Relaxed crystal structures

Sr2CaSbN (P4/mmm), relaxed in r2SCAN:
{"group": "P4/mmm", "cell": {"a": 5.181, "c": 4.882}, "sites": [["Sr", "2e", 0, 0.5, 0.5], ["Ca", "1a", 0, 0, 0], ["Sb", "1c", 0.5, 0.5, 0], ["N", "1b", 0, 0, 0.5]]}

Sr3BiN (P63/mmc), relaxed in r2SCAN:
{"group": "P6_3/mmc", "cell": {"a": 7.382, "c": 12.342}, "sites": [["Bi", "2a", 0, 0, 0], ["Bi", "2c", "1/3", "2/3", 0.25], ["N", "4f", "1/3", "2/3", 0.6173], ["Sr", "6g", 0.5, 0, 0], ["Sr", "6h", 0.8196, 0.6392, 0.25]]}

Sr3BiN (P63/mmc), relaxed in r2SCAN:
{"group": "P6_3/mmc", "cell": {"a": 7.389, "c": 18.359}, "sites": [["Bi", "2b", 0, 0, 0.25], ["Bi", "4f", "1/3", "2/3", 0.0854], ["N", "2a", 0, 0, 0], ["N", "4f", "1/3", "2/3", 0.8394], ["Sr", "6h", 0.5139, 0.0278, 0.25], ["Sr", "12k", 0.8335, 0.667, 0.0816]]}
